Relaxed structures from a DFT study of P substituting for Ru at the metastable form of the coincidence interface of RuAl(110) with O-terminated α-quartz SiO2(0001)

They can include metastable forms and reference structures, such as a clean host or a free molecule. Learned potentials proposed many of the starting structures, and made any amorphous part.

A periodic cell (Al66O72Ru66Si30), relaxed in r2SCAN with the first 38 atoms held:
234
Lattice="0 8.4365 0 -14.9137 0 0 -0.3775 -0.368 24.6038" pbc="T T T"
Si -12.149 1.539 21.187
Si -7.109 1.477 21.15
Si -4.589 5.694 21.161
Si -9.642 5.775 21.164
Si -2.191 1.655 21.312
Si -14.53 5.957 21.252
O -5.841 2.028 22.003
O -3.254 6.054 22.018
O -13.243 0.809 22.143
O -10.845 1.827 22.109
O -10.687 4.999 22.146
O -5.65 5.104 22.238
O -13.221 6.101 22.187
O -8.434 6.204 22.179
O -8.008 0.705 22.294
O -0.905 1.721 22.322
O -3.345 1.263 22.426
O -0.666 5.483 22.448
Al -5.066 1.272 23.49
Al -14.29 1.354 23.508
Al -2.251 5.518 23.451
Ru -9.938 3.483 23.61
Ru -6.444 3.463 23.625
Al -11.145 5.762 23.739
Ru -9.379 7.643 23.668
Ru -12.75 7.711 23.694
Ru -3.587 7.673 23.72
Al -10.987 1.09 23.755
Al -8.199 1.656 23.828
Ru -0.695 3.489 23.822
Al -8.128 5.328 23.751
Al -14.022 5.457 23.793
Ru -6.732 7.784 23.785
Al -2.129 1.328 23.922
Ru -3.637 3.45 23.909
Al -5.231 5.747 23.873
Ru -0.716 7.587 23.914
Ru -12.616 3.34 23.998
Ru -6.24 1.712 1.111
Ru -12.247 1.812 1.057
Ru -3.238 5.906 1.117
Ru -9.243 5.955 1.14
Ru -0.343 6.004 1.149
Ru -9.258 1.724 1.186
Ru -0.244 1.699 1.206
Ru -3.335 1.754 1.192
Al -7.76 3.841 1.167
Ru -12.216 5.923 1.181
Ru -6.297 5.963 1.185
Al -10.739 8.049 1.158
Al -4.751 8.052 1.207
Al -1.742 3.813 1.295
Al -13.816 3.89 1.328
Al -10.635 3.87 1.313
Al -4.842 3.861 1.257
Al -13.655 8.057 1.264
Al -7.777 8.063 1.262
Al -1.856 8.101 1.284
Al -13.687 1.72 3.323
Al -10.765 1.731 3.297
Al -7.73 1.707 3.297
Al -4.802 1.735 3.313
Al -1.797 1.716 3.306
Ru -12.227 3.839 3.337
Ru -9.218 3.815 3.339
Ru -6.293 3.844 3.307
Ru -3.279 3.826 3.322
Al -13.738 5.947 3.306
Al -10.715 5.934 3.3
Al -4.743 5.936 3.269
Al -1.795 5.948 3.31
Al -7.791 5.961 3.298
Ru -12.212 8.042 3.303
Ru -6.252 8.046 3.318
Ru -9.268 8.064 3.306
Ru -3.297 8.055 3.323
Ru -0.292 8.054 3.328
Ru -0.31 3.825 3.372
Ru -12.231 1.704 5.44
Ru -9.258 1.72 5.432
Ru -3.293 1.719 5.426
Ru -0.297 1.71 5.419
Al -13.714 3.819 5.442
Al -10.753 3.816 5.435
Al -7.75 3.823 5.436
Al -4.753 3.835 5.385
Ru -12.23 5.923 5.411
Ru -9.252 5.919 5.435
Ru -6.255 5.937 5.375
Ru -3.263 5.94 5.414
Ru -0.314 5.931 5.426
Al -13.719 8.032 5.436
Al -10.753 8.034 5.415
Al -7.767 8.048 5.404
Al -4.75 8.049 5.422
Al -1.797 8.05 5.428
Ru -6.25 1.731 5.451
Al -1.806 3.82 5.464
Al -4.759 5.954 7.438
Al -13.749 1.683 7.544
Al -7.754 1.695 7.501
Al -1.804 1.724 7.486
Ru -6.222 3.825 7.517
Ru -3.324 3.822 7.544
Ru -0.282 3.809 7.542
Al -13.742 5.923 7.489
Al -10.753 5.898 7.523
Al -7.702 5.941 7.457
Ru -9.296 8.01 7.516
Ru -0.334 8.022 7.542
Ru -6.218 8.061 7.491
Al -10.756 1.695 7.555
Al -4.746 1.708 7.613
Ru -12.252 3.799 7.565
Ru -9.206 3.811 7.582
Al -1.795 5.92 7.592
Ru -12.237 8.011 7.553
Ru -3.255 8.046 7.555
Al -7.772 8.004 9.352
Al -10.739 3.761 9.536
Al -1.795 3.931 9.486
Al -13.759 8.024 9.534
Ru -7.627 3.827 9.615
Ru -6.141 5.97 9.648
Al -4.714 8.125 9.613
Ru -9.248 1.677 9.709
Al -13.769 3.73 9.689
Al -4.817 3.756 9.688
Ru -12.284 5.861 9.722
Ru -9.181 5.872 9.699
Ru -3.412 5.925 9.693
Al -1.797 7.935 9.669
Al -10.837 8.007 9.661
Ru -12.291 1.649 9.771
Ru -6.354 1.667 9.782
Ru -0.419 1.697 9.758
Ru -3.153 1.752 9.807
Ru -0.202 5.903 9.808
Ru -6.766 8.125 11.511
Al -9.099 3.636 11.639
Ru -10.65 5.811 11.574
Ru -9.099 7.972 11.571
Ru -12.012 3.673 11.675
Al -1.845 5.703 11.692
Al -13.888 1.254 11.831
Ru -10.777 1.612 11.777
Al -4.649 1.696 11.78
Al -1.345 2.653 11.82
Al -6.897 5.584 11.918
Al -13.492 6.319 12.046
O -2.17 4.077 12.675
O -4.989 0.291 12.813
O -14.367 8.105 12.764
O -7.867 4.481 12.882
O -13.481 4.682 12.908
O -4.55 2.957 12.98
O -10.247 0.191 13.099
O -14.819 2.436 13.058
O -9.273 2.572 13.124
O -12.004 6.717 13.052
O -1.703 6.733 13.078
O -6.42 6.66 13.242
Si -3.404 3.723 13.762
Si -0.71 7.734 13.807
Si -13.975 3.552 13.959
Si -11.196 7.702 14.038
Si -5.732 7.91 13.998
Si -8.497 3.575 14.104
O -1.573 0.545 14.394
O -4.038 5.021 14.458
O -6.869 0.4 14.683
O -12.22 0.228 14.829
O -12.803 2.786 14.796
O -2.679 2.841 14.906
O -9.552 4.44 14.944
O -14.877 4.369 15.019
O -7.361 2.969 15.054
O -14.9 7.031 15.078
O -10.216 6.968 15.093
O -4.759 7.402 15.177
Si -2.031 1.543 15.588
Si -12.234 1.57 15.72
Si -4.358 5.944 15.739
Si -7.016 1.566 15.782
Si -14.545 5.697 15.89
Si -9.589 5.73 15.904
O -10.745 1.86 16.288
O -12.982 5.77 16.305
O -0.725 1.959 16.439
O -8.087 6.031 16.409
O -3.105 0.94 16.638
O -5.626 1.784 16.562
O -3.001 6.125 16.581
O -5.548 5.331 16.665
O -8.221 1.166 16.771
O -13.189 1.296 16.993
O -10.529 5.355 17.16
O -0.493 5.585 17.241
Si -9.672 1.416 17.429
Si -4.441 1.227 17.501
Si -6.96 5.51 17.454
Si -14.658 1.481 17.621
Si -12.06 5.538 17.617
Si -2.016 5.643 17.749
O -10.102 0.018 18.129
O -4.879 -0.159 18.193
O -7.42 4.114 18.151
O -2.447 4.178 18.245
O -0.285 0.096 18.253
O -12.56 4.207 18.374
O -9.562 2.608 18.513
O -6.843 6.624 18.616
O -12.128 6.806 18.618
O -4.195 2.311 18.681
O -14.601 2.586 18.798
O -2.069 6.696 18.971
Si -8.49 3.568 19.257
Si -5.902 7.725 19.313
Si -11.063 7.835 19.279
Si -3.417 3.54 19.357
Si -13.582 3.636 19.482
Si -1.111 7.886 19.479
O -6.786 0.484 19.92
O -11.892 0.627 19.895
O -4.422 4.658 19.925
O -9.227 4.825 19.932
O -14.458 4.835 20.111
O -2.062 0.547 20.169
O -7.804 2.752 20.456
O -10.239 7.11 20.458
O -5.087 7.087 20.533
O -2.516 3.059 20.617
O -14.997 7.343 20.595
O -12.758 2.946 20.673

A periodic cell (Al66O72PRu65Si30), relaxed in r2SCAN with the first 38 atoms held:
234
Lattice="0 8.4365 0 -14.9137 0 0 -0.3775 -0.368 24.6038" pbc="T T T"
Si -12.149 1.539 21.187
Si -7.109 1.477 21.15
Si -4.589 5.694 21.161
Si -9.642 5.775 21.164
Si -2.191 1.655 21.312
Si -14.53 5.957 21.252
O -5.841 2.028 22.003
O -3.254 6.054 22.018
O -13.243 0.809 22.143
O -10.845 1.827 22.109
O -10.687 4.999 22.146
O -5.65 5.104 22.238
O -13.221 6.101 22.187
O -8.434 6.204 22.179
O -8.008 0.705 22.294
O -0.905 1.721 22.322
O -3.345 1.263 22.426
O -0.666 5.483 22.448
Al -5.066 1.272 23.49
Al -14.29 1.354 23.508
Al -2.251 5.518 23.451
Ru -9.938 3.483 23.61
Ru -6.444 3.463 23.625
Al -11.145 5.762 23.739
Ru -9.379 7.643 23.668
Ru -12.75 7.711 23.694
Ru -3.587 7.673 23.72
Al -10.987 1.09 23.755
Al -8.199 1.656 23.828
Ru -0.695 3.489 23.822
Al -8.128 5.328 23.751
Al -14.022 5.457 23.793
Ru -6.732 7.784 23.785
Al -2.129 1.328 23.922
Ru -3.637 3.45 23.909
Al -5.231 5.747 23.873
Ru -0.716 7.587 23.914
Ru -12.616 3.34 23.998
Ru -6.236 1.714 1.107
Ru -12.244 1.819 1.061
Ru -3.234 5.91 1.116
Ru -9.239 5.961 1.145
Ru -9.258 1.731 1.188
Ru -0.238 1.706 1.207
Ru -3.33 1.763 1.191
Al -7.757 3.845 1.172
Ru -12.214 5.931 1.184
Ru -6.295 5.969 1.186
Ru -0.337 6.01 1.153
Al -10.738 8.055 1.163
Al -4.745 8.055 1.208
Al -1.732 3.821 1.296
Al -13.806 3.898 1.334
Al -10.637 3.879 1.315
Al -4.841 3.869 1.258
Al -13.65 8.065 1.268
Al -7.779 8.069 1.264
Al -1.849 8.108 1.287
Al -13.678 1.738 3.328
Al -10.764 1.748 3.3
Al -7.723 1.726 3.291
Al -4.802 1.746 3.308
Al -1.781 1.728 3.304
Ru -9.225 3.833 3.345
Ru -3.267 3.838 3.316
Ru -6.288 3.857 3.308
Al -4.743 5.946 3.272
Al -13.724 5.963 3.314
Al -10.719 5.954 3.301
Al -7.778 5.972 3.304
Al -1.786 5.962 3.314
Ru -12.205 8.063 3.317
Ru -9.265 8.081 3.314
Ru -6.25 8.054 3.318
Ru -3.289 8.066 3.322
Ru -0.279 8.068 3.334
Ru -0.296 3.843 3.38
Ru -12.218 3.857 3.355
Ru -9.252 1.748 5.42
Ru -6.25 1.745 5.426
Ru -3.277 1.733 5.405
Ru -0.277 1.738 5.427
Al -7.756 3.842 5.423
Al -4.741 3.844 5.367
Ru -6.246 5.946 5.412
Ru -12.221 5.954 5.43
Ru -9.255 5.954 5.42
Ru -3.259 5.958 5.41
Ru -0.299 5.952 5.432
Al -10.743 8.067 5.439
Al -7.769 8.071 5.408
Al -4.75 8.062 5.413
Al -1.778 8.069 5.429
Ru -12.219 1.737 5.455
Al -13.692 3.847 5.475
Al -10.738 3.848 5.485
Al -1.791 3.841 5.46
Al -13.704 8.062 5.459
Al -7.729 5.989 7.428
Al -7.758 1.736 7.507
Al -1.793 1.746 7.473
Ru -6.23 3.805 7.487
Ru -3.318 3.852 7.528
Al -10.749 5.935 7.527
Al -13.738 5.964 7.509
Al -4.747 5.968 7.455
Ru -6.228 8.111 7.488
Ru -3.27 8.055 7.545
Al -13.726 1.725 7.573
Al -4.714 1.735 7.574
Al -10.741 1.758 7.551
Ru -12.235 3.845 7.634
Ru -0.275 3.842 7.559
Ru -9.169 3.862 7.599
Al -1.785 5.953 7.573
Ru -9.271 8.047 7.55
Ru -12.211 8.062 7.59
Ru -0.321 8.057 7.559
Al -7.781 8.198 9.443
Al -1.799 3.976 9.489
Al -13.74 8.08 9.548
Al -4.71 3.69 9.634
Al -10.617 3.849 9.644
Al -4.663 8.235 9.565
Ru -9.245 1.785 9.67
Al -13.774 3.79 9.719
Ru -7.357 4.404 9.653
Ru -12.299 5.928 9.73
Ru -3.486 5.948 9.719
Ru -9.199 5.98 9.656
Al -1.792 7.965 9.665
Al -10.799 8.108 9.719
Ru -0.42 1.737 9.776
Ru -6.281 1.759 9.765
Ru -3.086 1.768 9.793
Ru -0.239 5.95 9.835
Ru -12.256 1.738 9.859
P -5.709 5.898 10.316
Ru -6.391 7.763 11.369
Al -7.757 2.746 11.575
Ru -10.641 5.817 11.59
Ru -9.114 7.935 11.573
Ru -11.937 3.806 11.736
Al -1.923 5.728 11.723
Al -13.949 1.234 11.83
Al -4.691 1.634 11.774
Ru -10.641 1.811 11.767
Al -1.314 2.719 11.836
Al -7.776 5.831 12.079
Al -13.516 6.358 12.057
O -2.181 4.086 12.708
O -4.977 0.168 12.801
O -7.451 4.268 12.85
O -14.415 8.112 12.776
O -13.491 4.728 12.943
O -10.273 0.279 13.049
O -8.816 2.338 13.03
O -4.473 2.808 13.04
O -12.027 6.779 13.033
O -14.779 2.462 13.062
O -1.77 6.762 13.101
O -6.759 6.791 13.297
Si -3.409 3.7 13.794
Si -0.765 7.759 13.817
Si -8.372 3.549 14.005
Si -13.969 3.587 13.986
Si -11.192 7.766 13.991
Si -5.855 7.936 14.009
O -1.603 0.599 14.381
O -4.11 4.999 14.425
O -9.518 4.537 14.574
O -6.828 0.606 14.658
O -12.22 0.276 14.803
O -12.788 2.832 14.821
O -2.654 2.914 14.989
O -14.905 4.38 15.032
O -10.223 7.008 15.049
O -14.96 7.057 15.089
O -7.46 3.085 15.245
O -4.917 7.351 15.179
Si -2.038 1.569 15.61
Si -12.219 1.595 15.726
Si -9.61 5.685 15.731
Si -4.431 5.911 15.717
Si -7.016 1.657 15.855
Si -14.592 5.721 15.893
O -10.717 1.864 16.278
O -13.032 5.804 16.297
O -8.134 5.935 16.34
O -0.717 1.939 16.453
O -3.065 6.118 16.549
O -3.123 0.939 16.633
O -5.623 1.858 16.63
O -5.585 5.276 16.668
O -8.195 1.138 16.822
O -10.579 5.197 16.931
O -13.17 1.305 16.999
O -0.547 5.604 17.235
Si -9.66 1.414 17.438
Si -7.008 5.484 17.424
Si -4.44 1.232 17.526
Si -12.044 5.493 17.54
Si -14.643 1.472 17.631
Si -2.074 5.66 17.726
O -10.095 0.025 18.14
O -4.904 -0.163 18.177
O -7.433 4.109 18.173
O -2.478 4.193 18.239
O -15.178 0.085 18.262
O -12.564 4.186 18.327
O -9.576 2.609 18.523
O -6.898 6.647 18.545
O -12.019 6.742 18.566
O -4.157 2.274 18.731
O -14.598 2.582 18.804
O -2.114 6.727 18.94
Si -8.505 3.564 19.269
Si -5.939 7.712 19.284
Si -11.048 7.823 19.28
Si -3.407 3.537 19.373
Si -13.568 3.637 19.465
Si -1.126 7.884 19.468
O -6.798 0.48 19.918
O -11.913 0.589 19.906
O -4.424 4.639 19.943
O -9.25 4.827 19.924
O -14.43 4.841 20.105
O -2.062 0.554 20.163
O -7.818 2.753 20.47
O -10.226 7.122 20.475
O -5.122 7.057 20.497
O -12.733 2.946 20.648
O -2.488 3.071 20.627
O -15.024 7.329 20.589

A periodic cell (Al66O72PRu65Si30), relaxed in r2SCAN with the first 38 atoms held:
234
Lattice="0 8.4365 0 -14.9137 0 0 -0.3775 -0.368 24.6038" pbc="T T T"
Si -12.149 1.539 21.187
Si -7.109 1.477 21.15
Si -4.589 5.694 21.161
Si -9.642 5.775 21.164
Si -2.191 1.655 21.312
Si -14.53 5.957 21.252
O -5.841 2.028 22.003
O -3.254 6.054 22.018
O -13.243 0.809 22.143
O -10.845 1.827 22.109
O -10.687 4.999 22.146
O -5.65 5.104 22.238
O -13.221 6.101 22.187
O -8.434 6.204 22.179
O -8.008 0.705 22.294
O -0.905 1.721 22.322
O -3.345 1.263 22.426
O -0.666 5.483 22.448
Al -5.066 1.272 23.49
Al -14.29 1.354 23.508
Al -2.251 5.518 23.451
Ru -9.938 3.483 23.61
Ru -6.444 3.463 23.625
Al -11.145 5.762 23.739
Ru -9.379 7.643 23.668
Ru -12.75 7.711 23.694
Ru -3.587 7.673 23.72
Al -10.987 1.09 23.755
Al -8.199 1.656 23.828
Ru -0.695 3.489 23.822
Al -8.128 5.328 23.751
Al -14.022 5.457 23.793
Ru -6.732 7.784 23.785
Al -2.129 1.328 23.922
Ru -3.637 3.45 23.909
Al -5.231 5.747 23.873
Ru -0.716 7.587 23.914
Ru -12.616 3.34 23.998
Ru -6.225 1.708 1.107
Ru -12.239 1.812 1.059
Ru -3.225 5.903 1.12
Ru -9.233 5.951 1.144
Ru -9.247 1.721 1.186
Ru -0.235 1.697 1.207
Ru -3.321 1.753 1.197
Al -7.746 3.837 1.171
Ru -12.208 5.919 1.184
Ru -6.285 5.958 1.187
Ru -0.331 6.002 1.156
Al -10.728 8.046 1.159
Al -4.735 8.048 1.208
Al -1.728 3.811 1.301
Al -13.807 3.888 1.332
Al -10.623 3.867 1.315
Al -4.826 3.859 1.259
Al -13.645 8.055 1.266
Al -7.766 8.059 1.261
Al -1.842 8.099 1.287
Al -13.668 1.715 3.323
Al -10.743 1.726 3.295
Al -7.702 1.701 3.288
Al -4.774 1.728 3.317
Al -1.772 1.711 3.31
Ru -12.208 3.833 3.343
Ru -9.195 3.809 3.34
Ru -6.265 3.837 3.309
Ru -3.252 3.823 3.332
Al -13.714 5.942 3.32
Al -10.701 5.927 3.306
Al -4.717 5.929 3.274
Al -1.761 5.942 3.325
Al -7.764 5.953 3.301
Ru -12.191 8.038 3.306
Ru -6.223 8.038 3.314
Ru -3.269 8.048 3.33
Ru -0.267 8.05 3.335
Ru -9.246 8.057 3.307
Ru -0.285 3.821 3.387
Ru -12.199 1.695 5.432
Ru -9.216 1.71 5.416
Ru -6.215 1.722 5.442
Ru -3.251 1.713 5.436
Ru -0.265 1.709 5.427
Al -10.73 3.807 5.439
Al -7.704 3.813 5.439
Al -4.721 3.824 5.398
Ru -12.202 5.914 5.434
Ru -9.221 5.905 5.429
Ru -6.215 5.922 5.382
Ru -3.223 5.932 5.423
Al -13.69 8.026 5.445
Al -10.727 8.024 5.414
Al -7.716 8.033 5.393
Al -4.715 8.041 5.427
Al -1.751 8.042 5.443
Al -13.67 3.813 5.474
Al -1.762 3.817 5.488
Ru -0.267 5.924 5.46
Al -4.705 5.939 7.445
Al -13.71 1.681 7.532
Al -10.719 1.677 7.54
Al -7.684 1.674 7.504
Al -1.757 1.718 7.512
Al -10.701 5.884 7.532
Al -7.67 5.909 7.457
Ru -9.233 8.009 7.477
Ru -6.17 8.039 7.497
Al -4.698 1.694 7.602
Ru -12.182 3.775 7.609
Ru -9.168 3.762 7.55
Ru -6.185 3.798 7.557
Ru -3.281 3.811 7.558
Ru -0.225 3.809 7.577
Al -13.682 5.905 7.571
Al -1.743 5.915 7.61
Ru -12.207 8.007 7.557
Ru -3.204 8.038 7.56
Ru -0.278 8.018 7.575
Al -7.734 7.912 9.348
Al -1.758 3.934 9.509
Al -10.55 3.696 9.609
Ru -7.638 3.862 9.629
Ru -6.083 5.943 9.627
Al -13.705 7.995 9.599
Al -10.757 8.041 9.568
Al -4.65 8.106 9.625
Ru -9.148 1.614 9.666
Al -4.766 3.746 9.72
Ru -9.134 5.841 9.665
Ru -3.362 5.93 9.696
Al -1.744 7.963 9.691
Ru -12.27 1.661 9.761
Ru -6.244 1.651 9.791
Ru -0.346 1.745 9.763
Ru -3.11 1.751 9.842
Al -13.66 3.799 9.757
Ru -12.107 5.883 9.758
Ru -0.185 5.901 9.878
P -10.555 5.645 11.432
Ru -7.03 -0.013 11.527
Ru -9.276 7.75 11.581
Ru -10.77 1.542 11.684
Al -7.916 2.449 11.735
Ru -11.801 3.642 11.708
Al -4.585 1.595 11.848
Al -1.808 5.76 11.776
Al -13.902 1.399 11.905
Al -1.396 2.71 11.858
Al -7.081 5.629 11.876
Al -13.421 6.078 11.943
O -5.093 0.153 12.749
O -2.241 4.137 12.703
O -14.627 0.053 12.792
O -7.476 4.135 12.769
O -13.262 4.571 12.922
O -10.476 0.094 13.007
O -14.883 2.608 13.071
O -4.449 2.771 13.116
O -1.784 6.85 13.111
O -9.034 2.339 13.155
O -6.806 6.767 13.231
O -12.514 6.898 13.196
Si -3.43 3.754 13.827
Si -0.842 7.941 13.805
Si -14 3.646 14.004
Si -8.434 3.574 14.001
Si -11.472 7.723 14.032
Si -5.925 7.921 13.97
O -1.802 0.713 14.37
O -4.202 5.043 14.393
O -9.521 4.608 14.563
O -6.91 0.563 14.665
O -12.293 0.388 14.866
O -14.932 4.628 14.87
O -12.933 2.894 14.97
O -10.438 6.98 15.047
O -2.67 3.066 15.08
O -15.05 7.281 15.126
O -4.971 7.377 15.147
O -7.484 3.093 15.212
Si -2.103 1.666 15.638
Si -9.721 5.717 15.732
Si -4.522 5.935 15.703
Si -12.296 1.661 15.82
Si -7.082 1.655 15.834
Si -14.659 5.901 15.84
O -13.116 5.943 16.321
O -10.791 1.946 16.353
O -8.27 6.019 16.391
O -0.739 1.968 16.45
O -5.696 1.849 16.63
O -5.714 5.307 16.608
O -3.186 6.115 16.58
O -3.171 1.024 16.669
O -8.27 1.168 16.806
O -10.686 5.161 16.909
O -13.211 1.313 17.106
O -0.637 5.64 17.154
Si -7.108 5.514 17.412
Si -4.509 1.254 17.538
Si -9.719 1.424 17.459
Si -12.136 5.504 17.531
Si -14.711 1.473 17.66
Si -2.139 5.654 17.705
O -10.152 0.007 18.114
O -7.511 4.115 18.135
O -4.939 -0.161 18.175
O -0.352 0.074 18.247
O -2.506 4.172 18.219
O -12.694 4.176 18.263
O -9.606 2.565 18.598
O -6.929 6.636 18.567
O -12.043 6.696 18.623
O -4.241 2.289 18.756
O -14.688 2.555 18.866
O -2.154 6.691 18.952
Si -8.525 3.554 19.276
Si -5.961 7.703 19.288
Si -11.066 7.803 19.285
Si -3.43 3.53 19.367
Si -13.62 3.615 19.458
Si -1.171 7.857 19.471
O -6.816 0.471 19.925
O -11.918 0.567 19.925
O -4.425 4.646 19.944
O -9.261 4.818 19.934
O -14.45 4.825 20.124
O -2.093 0.526 20.189
O -7.788 2.769 20.47
O -10.211 7.126 20.474
O -5.132 7.056 20.5
O -12.728 2.937 20.614
O -2.498 3.06 20.612
O -15.038 7.318 20.576

A slab (Al66O72PRu65Si30, net moment 4.9 μB), relaxed in r2SCAN with the first 38 atoms held:
234
Lattice="0 8.4365 0 -14.9137 0 0 0 0 36.83" pbc="T T F"
Si -7.109 1.477 15.143
Si -12.149 1.539 15.18
Si -4.589 5.694 15.153
Si -9.642 5.775 15.157
Si -14.53 5.957 15.245
Si -2.191 1.655 15.305
O -5.841 2.028 15.995
O -3.254 6.054 16.011
O -13.243 0.809 16.136
O -10.845 1.827 16.102
O -10.687 4.999 16.139
O -5.65 5.104 16.231
O -13.221 6.101 16.18
O -8.434 6.204 16.172
O -8.008 0.705 16.287
O -0.905 1.721 16.315
O -3.345 1.263 16.419
O -0.666 5.483 16.441
Al -2.251 5.518 17.443
Al -5.066 1.272 17.483
Al -14.29 1.354 17.501
Ru -9.938 3.483 17.603
Ru -6.444 3.463 17.618
Al -10.987 1.09 17.748
Al -8.128 5.328 17.744
Al -11.145 5.762 17.732
Ru -9.379 7.643 17.661
Ru -12.75 7.711 17.687
Ru -3.587 7.673 17.713
Al -8.199 1.656 17.82
Ru -0.695 3.489 17.815
Al -14.022 5.457 17.786
Ru -6.732 7.784 17.778
Al -2.129 1.328 17.915
Ru -3.637 3.45 17.902
Al -5.231 5.747 17.865
Ru -0.716 7.587 17.907
Ru -12.616 3.34 17.99
O -3.821 2.892 6.539
O -10.7 7.764 6.498
O -8.728 2.829 6.587
O -1.264 7.031 6.573
O -6.33 7.068 6.592
O -13.502 3.029 6.668
O -9.626 2.008 7.65
O -4.758 2.113 7.599
O -12.024 5.123 7.56
O -2.284 6.342 7.617
O -7.226 6.281 7.683
O -12.548 6.458 7.766
Si -13.15 3.913 7.931
Si -11.303 7.563 7.981
Si -8.736 3.276 8.14
Si -3.821 3.35 8.089
Si -6.302 7.539 8.137
Si -1.308 7.548 8.105
O -1.893 0.548 8.483
O -12.095 0.376 8.635
O -4.468 4.713 8.588
O -6.961 0.454 8.654
O -9.457 4.584 8.673
O -14.402 4.664 8.666
O -12.457 2.996 9.1
O -7.485 2.983 9.125
O -2.607 3.001 9.09
O -10.189 7.08 9.072
O -5.051 7.221 9.111
O -0.148 7.214 9.167
Si -12.057 1.57 9.707
Si -2.03 1.615 9.683
Si -4.547 5.823 9.748
Si -6.997 1.594 9.787
Si -14.495 5.814 9.77
Si -9.589 5.758 9.758
O -10.559 1.694 10.327
O -0.614 1.909 10.382
O -8.134 6.03 10.434
O -5.543 1.827 10.462
O -13.072 6.062 10.488
O -3.117 6.085 10.458
O -3.046 1.03 10.809
O -8.038 1.14 10.942
O -13.062 1.204 10.948
O -5.605 5.308 10.861
O -0.61 5.371 10.948
O -10.582 5.28 10.955
Si -9.539 1.323 11.506
Si -4.47 1.254 11.524
Si -7.061 5.506 11.522
Si -14.529 1.446 11.557
Si -12.03 5.562 11.597
Si -2.06 5.598 11.58
O -4.973 8.287 12.148
O -7.489 4.096 12.196
O -2.527 4.18 12.199
O -9.949 8.375 12.235
O -0.193 0.1 12.255
O -12.524 4.218 12.345
O -9.568 2.526 12.596
O -4.3 2.31 12.748
O -14.515 2.57 12.732
O -6.954 6.622 12.693
O -11.963 6.724 12.719
O -2.001 6.704 12.778
Si -8.537 3.542 13.297
Si -3.448 3.535 13.342
Si -5.948 7.715 13.302
Si -10.984 7.83 13.34
Si -13.545 3.64 13.443
Si -1.098 7.883 13.409
O -6.798 0.495 13.923
O -11.862 0.619 13.9
O -4.43 4.652 13.943
O -9.295 4.821 13.919
O -14.431 4.823 14.111
O -2.048 0.527 14.164
O -7.826 2.78 14.526
O -5.09 7.086 14.511
O -2.516 3.05 14.593
O -10.2 7.173 14.587
O -0.129 7.316 14.581
O -12.749 2.947 14.666
Ru -6.613 1.346 19.709
Ru -12.628 1.453 19.654
Ru -3.618 5.543 19.722
Ru -9.618 5.59 19.741
Ru -0.727 5.642 19.75
Ru -0.626 1.334 19.804
Ru -9.633 1.359 19.78
Ru -3.715 1.392 19.792
Al -8.132 3.476 19.763
Ru -12.595 5.54 19.767
Ru -6.674 5.6 19.785
Al -11.115 7.682 19.752
Al -5.127 7.685 19.808
Al -14.214 3.523 19.935
Al -10.998 3.501 19.912
Al -5.22 3.5 19.856
Al -2.126 3.451 19.897
Al -14.034 7.693 19.86
Al -8.155 7.698 19.86
Al -2.239 7.738 19.889
Al -8.109 1.348 21.879
Al -14.081 1.367 21.924
Al -11.135 1.38 21.884
Al -5.175 1.374 21.919
Al -2.178 1.358 21.904
Ru -12.607 3.484 21.927
Ru -9.583 3.465 21.935
Ru -6.667 3.483 21.916
Ru -3.668 3.47 21.933
Al -14.117 5.592 21.901
Al -11.092 5.577 21.896
Al -8.158 5.605 21.905
Al -5.133 5.576 21.881
Al -2.184 5.593 21.925
Ru -12.587 7.691 21.895
Ru -9.647 7.704 21.906
Ru -6.63 7.686 21.921
Ru -3.681 7.695 21.936
Ru -0.674 7.696 21.932
Ru -0.699 3.475 21.978
Ru -12.602 1.365 24.009
Ru -9.626 1.369 24.005
Ru -6.645 1.368 24.026
Ru -3.658 1.363 24.033
Ru -0.691 1.368 24.029
Al -14.095 3.475 24.045
Al -11.107 3.477 24.019
Al -5.149 3.469 24.03
Ru -12.609 5.582 23.999
Ru -9.623 5.576 24.034
Ru -6.639 5.571 24.012
Ru -3.671 5.588 24.031
Ru -0.688 5.586 24.031
Al -14.095 7.694 24.029
Al -11.126 7.688 24.026
Al -8.142 7.689 24.009
Al -5.155 7.695 24.044
Al -2.172 7.691 24.046
Al -8.125 3.472 24.055
Al -2.196 3.477 24.071
Al -8.129 1.347 26.091
Al -14.105 1.367 26.112
Al -11.123 1.369 26.095
Al -5.149 1.363 26.131
Ru -12.585 3.474 26.121
Ru -0.687 3.477 26.148
Al -14.093 5.594 26.104
Al -11.138 5.583 26.105
Al -8.112 5.588 26.125
Al -5.164 5.581 26.117
Ru -12.623 7.704 26.14
Ru -9.647 7.69 26.131
Ru -6.643 7.688 26.129
Al -2.177 1.371 26.171
Ru -9.567 3.474 26.2
Ru -6.666 3.466 26.189
Ru -3.691 3.471 26.166
Al -2.196 5.583 26.167
Ru -3.661 7.699 26.153
Ru -0.682 7.699 26.155
Al -14.055 3.487 28.128
Al -8.183 7.68 28.135
Ru -9.66 1.334 28.23
Ru -6.663 1.353 28.238
Al -11.059 3.446 28.179
Al -2.161 3.489 28.181
Al -14.083 7.708 28.22
Al -11.208 7.714 28.217
Al -5.124 7.665 28.22
Al -2.191 7.693 28.195
Ru -12.597 1.398 28.298
Al -5.216 3.472 28.288
Ru -12.594 5.606 28.312
Ru -9.696 5.571 28.252
Ru -6.619 5.615 28.28
Ru -3.713 5.555 28.312
Ru -0.637 5.6 28.298
Ru -3.694 1.394 28.371
Ru -0.634 1.368 28.351
Ru -8.078 3.479 28.416
Al -2.178 5.559 30.137
P -11.122 5.73 30.101
Al -5.233 0.981 30.236
Al -8.212 1.423 30.234
Al -2.139 1.407 30.181
Al -14.184 5.088 30.244
Al -8.157 5.347 30.216
Ru -6.907 7.614 30.211
Ru -11.075 1.284 30.302
Al -14.017 1.846 30.286
Ru -12.243 3.622 30.347
Ru -9.684 7.583 30.256
